Relaxed crystal structures

GaSe (Pnnm), relaxed in HSE06+D3:
{"group": "Pnnm", "cell": {"a": 4.557, "b": 9.999, "c": 3.816}, "sites": [["Ga", "4g", 0.1083, 0.1138, 0], ["Se", "4g", 0.9411, 0.3461, 0]]}

Ga2Se5 (I4/m), relaxed in HSE06+D3:
{"group": "I4/m", "cell": {"a": 7.098, "c": 6.375}, "sites": [["Ga", "4d", 0, 0.5, 0.25], ["Se", "2a", 0, 0, 0], ["Se", "8h", 0.3217, 0.1836, 0]]}

GaSe (I4/mcm), relaxed in HSE06+D3:
{"group": "I4/mcm", "cell": {"a": 7.708, "c": 6.303}, "sites": [["Ga", "4a", 0, 0, 0.25], ["Ga", "4b", 0, 0.5, 0.25], ["Se", "8h", 0.1686, 0.6686, 0]]}

GaSe (P-6m2), relaxed in HSE06+D3:
{"group": "P-6m2", "cell": {"a": 3.736, "c": 15.612}, "sites": [["Ga", "2g", 0, 0, 0.0778], ["Ga", "2h", "1/3", "2/3", 0.4222], ["Se", "2g", 0, 0, 0.3484], ["Se", "2i", "2/3", "1/3", 0.1516]]}
